Relaxed surfaces of ScC2W (P63/mmc)

Miller indices refer to the conventional cell with roughly a = 3.1 Å, c = 31.6 Å. A slab's termination, or an adsorbate's site, needn't be the most stable one. Unless it was free, the lattice is the bulk crystal's, which may come from another functional.

A (10-13) slab (36 C, 18 Sc and 18 W atoms), relaxed in RPBE with the first 49 atoms held:
72
Lattice="3.1411 0 0 1.5706 32.8652 0 0 0 26.7579" pbc="T T F"
Sc 3.141 14.068 10.744
C 3.141 21.027 10.655
C 1.571 31.994 10.658
C 3.141 29.008 10.829
C 1.571 26.417 11.101
Sc 1.571 19.465 11.191
C 1.571 12.463 11.268
C 3.141 23.43 11.271
Sc 3.141 2.92 11.63
C 3.141 17.815 11.704
W 1.571 0.094 11.842
W 3.141 11.048 11.842
Sc 1.571 30.163 12.061
W 1.571 16.414 12.281
W 3.141 27.368 12.281
C 1.571 9.647 12.419
Sc 1.571 24.542 12.493
W 3.141 21.778 12.72
C 1.571 4.031 12.851
Sc 3.141 7.996 12.932
C 3.141 14.998 12.854
C 3.141 1.044 13.022
C 1.571 20.351 13.291
C 3.141 31.318 13.294
Sc 1.571 13.393 13.379
C 1.571 6.435 13.467
C 1.571 28.333 13.464
C 3.141 25.741 13.736
Sc 3.141 18.789 13.826
C 3.141 11.788 13.904
C 1.571 22.755 13.907
W 3.141 5.008 14.038
Sc 1.571 2.244 14.265
C 1.571 17.139 14.339
W 1.571 10.372 14.477
W 1.571 32.283 14.477
Sc 3.141 29.488 14.697
W 3.141 15.738 14.916
W 1.571 26.692 14.916
C 3.141 8.971 15.054
Sc 3.141 23.866 15.128
C 3.141 3.356 15.486
C 1.571 14.323 15.489
Sc 1.571 7.321 15.567
C 1.571 0.369 15.657
C 1.571 30.643 15.929
Sc 3.141 12.717 16.014
C 3.141 5.759 16.103
C 3.141 27.657 16.099
W 3.141 22.898 7.746
C 1.571 21.493 7.932
Sc 3.141 19.964 8.538
C 1.571 24.065 8.558
C 3.141 27.312 8.598
C 1.571 18.363 9.073
Sc 3.141 30.85 9.569
Sc 3.141 25.226 9.716
W 1.571 27.885 9.67
W 3.141 17.128 9.838
W 1.571 22.414 10.092
C 1.571 15.637 10.169
C 1.571 11.147 16.589
W 1.571 4.364 16.659
W 3.141 9.654 16.922
Sc 3.141 1.524 17.029
W 3.141 31.712 17.013
C 1.571 8.418 17.684
C 1.571 32.334 18.11
C 1.571 2.706 18.195
Sc 3.141 6.809 18.22
C 1.571 5.279 18.819
W 3.141 3.864 18.999

A (10-13) slab (36 C, 18 Sc and 18 W atoms), relaxed in RPBE with the first 57 atoms held:
72
Lattice="3.1411 0 0 1.5706 32.8652 0 0 0 26.7579" pbc="T T F"
W 3.141 22.898 6.496
C 1.571 21.493 6.682
Sc 3.141 19.964 7.288
C 1.571 24.065 7.308
C 3.141 27.312 7.348
C 1.571 18.363 7.823
Sc 3.141 30.85 8.319
W 1.571 27.885 8.42
Sc 3.141 25.226 8.466
W 3.141 17.128 8.588
W 1.571 22.414 8.842
C 1.571 15.637 8.919
C 3.141 21.027 9.405
C 1.571 31.994 9.408
Sc 3.141 14.068 9.494
C 3.141 29.008 9.579
Sc 1.571 19.465 9.941
C 1.571 26.417 9.851
C 1.571 12.463 10.018
C 3.141 23.43 10.021
Sc 3.141 2.92 10.38
C 3.141 17.815 10.454
W 1.571 0.094 10.592
W 3.141 11.048 10.592
Sc 1.571 30.163 10.811
W 1.571 16.414 11.031
W 3.141 27.368 11.031
C 1.571 9.647 11.169
Sc 1.571 24.542 11.243
W 3.141 21.778 11.47
C 1.571 4.031 11.601
C 3.141 14.998 11.604
Sc 3.141 7.996 11.682
C 3.141 1.044 11.772
C 1.571 20.351 12.041
C 3.141 31.318 12.044
Sc 1.571 13.393 12.129
C 1.571 6.435 12.217
C 1.571 28.333 12.214
C 3.141 25.741 12.486
Sc 3.141 18.789 12.576
C 3.141 11.788 12.654
C 1.571 22.755 12.657
W 3.141 5.008 12.788
Sc 1.571 2.244 13.015
C 1.571 17.139 13.089
W 1.571 10.372 13.227
W 1.571 32.283 13.227
Sc 3.141 29.488 13.447
W 3.141 15.738 13.666
W 1.571 26.692 13.666
C 3.141 8.971 13.804
Sc 3.141 23.866 13.878
C 3.141 3.356 14.236
C 1.571 14.323 14.239
Sc 1.571 7.321 14.317
C 1.571 0.369 14.407
C 1.571 30.671 14.589
C 3.141 27.397 14.712
Sc 3.141 12.689 14.76
C 3.141 5.828 14.872
C 1.571 11.144 15.342
W 1.571 4.391 15.4
W 3.141 9.656 15.671
Sc 3.141 1.536 15.78
W 3.141 31.732 15.76
C 1.571 8.428 16.442
C 1.571 32.321 16.84
C 1.571 2.722 16.936
Sc 3.141 6.831 16.984
C 1.571 5.293 17.571
W 3.141 3.881 17.742

A (10-13) slab (36 C, 18 Sc and 18 W atoms), relaxed in RPBE with the first 56 atoms held:
72
Lattice="3.1411 0 0 1.5706 32.8652 0 0 0 26.7579" pbc="T T F"
W 3.141 3.864 6.509
C 1.571 5.279 6.689
C 1.571 2.706 7.313
Sc 3.141 6.809 7.288
C 1.571 32.334 7.398
C 1.571 8.418 7.824
Sc 3.141 1.524 8.479
W 3.141 31.712 8.495
W 3.141 9.654 8.586
W 1.571 4.364 8.849
C 1.571 11.147 8.919
C 3.141 5.759 9.405
C 3.141 27.657 9.408
Sc 3.141 12.717 9.494
C 1.571 30.643 9.579
C 1.571 0.369 9.851
Sc 1.571 7.321 9.941
C 3.141 3.356 10.021
C 1.571 14.323 10.018
Sc 3.141 23.866 10.38
C 3.141 8.971 10.454
W 3.141 15.738 10.592
W 1.571 26.692 10.592
Sc 3.141 29.488 10.811
W 1.571 10.372 11.031
W 1.571 32.283 11.031
Sc 1.571 2.244 11.243
C 1.571 17.139 11.169
W 3.141 5.008 11.47
C 3.141 11.788 11.604
C 1.571 22.755 11.601
Sc 3.141 18.789 11.682
C 3.141 25.741 11.772
C 1.571 6.435 12.041
C 1.571 28.333 12.044
Sc 1.571 13.393 12.129
C 1.571 20.351 12.217
C 3.141 31.318 12.214
C 3.141 1.044 12.486
Sc 3.141 7.996 12.576
C 1.571 4.031 12.657
C 3.141 14.998 12.654
W 3.141 21.778 12.788
Sc 1.571 24.542 13.015
C 1.571 9.647 13.089
W 1.571 16.414 13.227
W 3.141 27.368 13.227
Sc 1.571 30.163 13.447
W 1.571 0.094 13.666
W 3.141 11.048 13.666
C 3.141 17.815 13.804
Sc 3.141 2.92 13.878
C 1.571 12.463 14.239
C 3.141 23.43 14.236
Sc 1.571 19.465 14.317
C 1.571 26.417 14.407
C 3.141 29.112 14.644
Sc 3.141 14.097 14.759
C 3.141 20.961 14.875
C 1.571 32.117 14.914
C 1.571 15.642 15.342
W 1.571 22.394 15.406
W 3.141 17.129 15.671
Sc 3.141 25.25 15.795
W 1.571 27.935 15.798
Sc 3.141 30.921 15.949
C 1.571 18.358 16.443
C 1.571 24.067 16.938
C 3.141 27.37 16.874
Sc 3.141 19.952 16.983
C 1.571 21.492 17.574
W 3.141 22.899 17.746

A (10-13) slab with H added as an adsorbate (72 C, 1 H, 36 Sc and 36 W atoms), relaxed in RPBE with the first 114 atoms held:
145
Lattice="6.2823 0 0 1.5706 32.8652 0 0 0 26.7579" pbc="T T F"
W 3.141 22.898 6.496
W 6.282 22.898 6.496
C 1.571 21.493 6.682
C 4.712 21.493 6.682
Sc 3.141 19.964 7.288
Sc 6.282 19.964 7.288
C 1.571 24.065 7.308
C 4.712 24.065 7.308
C 3.141 27.312 7.348
C 6.282 27.312 7.348
C 1.571 18.363 7.823
C 4.712 18.363 7.823
Sc 3.141 30.85 8.319
Sc 6.282 30.85 8.319
W 1.571 27.885 8.42
W 4.712 27.885 8.42
Sc 3.141 25.226 8.466
Sc 6.282 25.226 8.466
W 3.141 17.128 8.588
W 6.282 17.128 8.588
W 1.571 22.414 8.842
W 4.712 22.414 8.842
C 1.571 15.637 8.919
C 4.712 15.637 8.919
C 3.141 21.027 9.405
C 6.282 21.027 9.405
C 1.571 31.994 9.408
C 4.712 31.994 9.408
Sc 3.141 14.068 9.494
Sc 6.282 14.068 9.494
C 3.141 29.008 9.579
C 6.282 29.008 9.579
Sc 1.571 19.465 9.941
Sc 4.712 19.465 9.941
C 1.571 26.417 9.851
C 4.712 26.417 9.851
C 1.571 12.463 10.018
C 4.712 12.463 10.018
C 3.141 23.43 10.021
C 6.282 23.43 10.021
Sc 3.141 2.92 10.38
Sc 6.282 2.92 10.38
C 3.141 17.815 10.454
C 6.282 17.815 10.454
W 1.571 0.094 10.592
W 4.712 0.094 10.592
W 3.141 11.048 10.592
W 6.282 11.048 10.592
Sc 1.571 30.163 10.811
Sc 4.712 30.163 10.811
W 1.571 16.414 11.031
W 4.712 16.414 11.031
W 3.141 27.368 11.031
W 6.282 27.368 11.031
C 1.571 9.647 11.169
C 4.712 9.647 11.169
Sc 1.571 24.542 11.243
Sc 4.712 24.542 11.243
W 3.141 21.778 11.47
W 6.282 21.778 11.47
C 1.571 4.031 11.601
C 4.712 4.031 11.601
C 3.141 14.998 11.604
C 6.282 14.998 11.604
Sc 3.141 7.996 11.682
Sc 6.282 7.996 11.682
C 3.141 1.044 11.772
C 6.282 1.044 11.772
C 1.571 20.351 12.041
C 4.712 20.351 12.041
C 3.141 31.318 12.044
C 6.282 31.318 12.044
Sc 1.571 13.393 12.129
Sc 4.712 13.393 12.129
C 1.571 6.435 12.217
C 4.712 6.435 12.217
C 1.571 28.333 12.214
C 4.712 28.333 12.214
C 3.141 25.741 12.486
C 6.282 25.741 12.486
Sc 3.141 18.789 12.576
Sc 6.282 18.789 12.576
C 3.141 11.788 12.654
C 6.282 11.788 12.654
C 1.571 22.755 12.657
C 4.712 22.755 12.657
W 3.141 5.008 12.788
W 6.282 5.008 12.788
Sc 1.571 2.244 13.015
Sc 4.712 2.244 13.015
C 1.571 17.139 13.089
C 4.712 17.139 13.089
W 1.571 10.372 13.227
W 4.712 10.372 13.227
W 1.571 32.283 13.227
W 4.712 32.283 13.227
Sc 3.141 29.488 13.447
Sc 6.282 29.488 13.447
W 3.141 15.738 13.666
W 6.282 15.738 13.666
W 1.571 26.692 13.666
W 4.712 26.692 13.666
C 3.141 8.971 13.804
C 6.282 8.971 13.804
Sc 3.141 23.866 13.878
Sc 6.282 23.866 13.878
C 3.141 3.356 14.236
C 6.282 3.356 14.236
C 1.571 14.323 14.239
C 4.712 14.323 14.239
Sc 1.571 7.321 14.317
Sc 4.712 7.321 14.317
C 1.571 0.369 14.407
C 4.712 0.369 14.407
C 3.142 25.927 14.697
C 4.708 30.601 14.687
Sc 3.141 12.689 14.76
Sc 6.282 12.689 14.76
C 6.281 27.301 14.763
C 1.574 30.52 14.78
C 3.141 5.833 14.873
C 6.282 5.827 14.872
C 1.571 11.144 15.346
C 4.712 11.144 15.345
W 1.58 4.402 15.403
W 4.702 4.402 15.403
Sc 6.282 1.639 15.683
W 3.142 9.66 15.671
W 6.283 9.66 15.671
W 3.301 31.666 15.704
W 6.125 31.663 15.701
Sc 3.142 1.571 15.766
C 1.574 30.624 16.311
C 1.57 8.427 16.443
C 4.712 8.427 16.443
C 1.563 2.706 16.925
C 4.72 2.706 16.926
C 4.715 32.248 16.926
Sc 3.141 6.84 16.988
Sc 6.282 6.834 16.984
H 1.564 29.747 16.973
C 1.572 5.288 17.568
C 4.71 5.288 17.568
W 3.141 3.883 17.74
W 6.283 3.877 17.741

A (10-13) slab (72 C, 36 Sc and 36 W atoms), relaxed in RPBE with the first 114 atoms held:
144
Lattice="6.2823 0 0 1.5706 32.8652 0 0 0 26.7579" pbc="T T F"
W 3.141 22.898 6.496
W 6.282 22.898 6.496
C 1.571 21.493 6.682
C 4.712 21.493 6.682
Sc 3.141 19.964 7.288
Sc 6.282 19.964 7.288
C 1.571 24.065 7.308
C 4.712 24.065 7.308
C 3.141 27.312 7.348
C 6.282 27.312 7.348
C 1.571 18.363 7.823
C 4.712 18.363 7.823
Sc 3.141 30.85 8.319
Sc 6.282 30.85 8.319
W 1.571 27.885 8.42
W 4.712 27.885 8.42
Sc 3.141 25.226 8.466
Sc 6.282 25.226 8.466
W 3.141 17.128 8.588
W 6.282 17.128 8.588
W 1.571 22.414 8.842
W 4.712 22.414 8.842
C 1.571 15.637 8.919
C 4.712 15.637 8.919
C 3.141 21.027 9.405
C 6.282 21.027 9.405
C 1.571 31.994 9.408
C 4.712 31.994 9.408
Sc 3.141 14.068 9.494
Sc 6.282 14.068 9.494
C 3.141 29.008 9.579
C 6.282 29.008 9.579
Sc 1.571 19.465 9.941
Sc 4.712 19.465 9.941
C 1.571 26.417 9.851
C 4.712 26.417 9.851
C 1.571 12.463 10.018
C 4.712 12.463 10.018
C 3.141 23.43 10.021
C 6.282 23.43 10.021
Sc 3.141 2.92 10.38
Sc 6.282 2.92 10.38
C 3.141 17.815 10.454
C 6.282 17.815 10.454
W 1.571 0.094 10.592
W 4.712 0.094 10.592
W 3.141 11.048 10.592
W 6.282 11.048 10.592
Sc 1.571 30.163 10.811
Sc 4.712 30.163 10.811
W 1.571 16.414 11.031
W 4.712 16.414 11.031
W 3.141 27.368 11.031
W 6.282 27.368 11.031
C 1.571 9.647 11.169
C 4.712 9.647 11.169
Sc 1.571 24.542 11.243
Sc 4.712 24.542 11.243
W 3.141 21.778 11.47
W 6.282 21.778 11.47
C 1.571 4.031 11.601
C 4.712 4.031 11.601
C 3.141 14.998 11.604
C 6.282 14.998 11.604
Sc 3.141 7.996 11.682
Sc 6.282 7.996 11.682
C 3.141 1.044 11.772
C 6.282 1.044 11.772
C 1.571 20.351 12.041
C 4.712 20.351 12.041
C 3.141 31.318 12.044
C 6.282 31.318 12.044
Sc 1.571 13.393 12.129
Sc 4.712 13.393 12.129
C 1.571 6.435 12.217
C 4.712 6.435 12.217
C 1.571 28.333 12.214
C 4.712 28.333 12.214
C 3.141 25.741 12.486
C 6.282 25.741 12.486
Sc 3.141 18.789 12.576
Sc 6.282 18.789 12.576
C 3.141 11.788 12.654
C 6.282 11.788 12.654
C 1.571 22.755 12.657
C 4.712 22.755 12.657
W 3.141 5.008 12.788
W 6.282 5.008 12.788
Sc 1.571 2.244 13.015
Sc 4.712 2.244 13.015
C 1.571 17.139 13.089
C 4.712 17.139 13.089
W 1.571 10.372 13.227
W 4.712 10.372 13.227
W 1.571 32.283 13.227
W 4.712 32.283 13.227
Sc 3.141 29.488 13.447
Sc 6.282 29.488 13.447
W 3.141 15.738 13.666
W 6.282 15.738 13.666
W 1.571 26.692 13.666
W 4.712 26.692 13.666
C 3.141 8.971 13.804
C 6.282 8.971 13.804
Sc 3.141 23.866 13.878
Sc 6.282 23.866 13.878
C 3.141 3.356 14.236
C 6.282 3.356 14.236
C 1.571 14.323 14.239
C 4.712 14.323 14.239
Sc 1.571 7.321 14.317
Sc 4.712 7.321 14.317
C 1.571 0.369 14.407
C 4.712 0.369 14.407
C 3.141 25.928 14.694
C 4.708 30.57 14.676
Sc 3.141 12.689 14.761
Sc 6.282 12.689 14.76
C 6.279 27.292 14.763
C 1.577 30.476 14.847
C 3.141 5.829 14.872
C 6.282 5.827 14.873
C 1.57 11.145 15.345
C 4.712 11.144 15.345
W 1.576 4.4 15.404
W 4.706 4.4 15.404
Sc 6.282 1.63 15.695
W 3.142 9.66 15.671
W 6.283 9.66 15.671
W 3.325 31.655 15.705
W 6.101 31.653 15.703
Sc 3.141 1.568 15.77
C 1.572 30.789 16.273
C 1.571 8.428 16.442
C 4.711 8.429 16.443
C 1.563 2.709 16.926
C 4.719 2.709 16.927
C 4.714 32.284 16.93
Sc 3.141 6.838 16.985
Sc 6.282 6.836 16.983
C 1.572 5.29 17.568
C 4.71 5.29 17.568
W 3.141 3.885 17.742
W 6.282 3.879 17.741
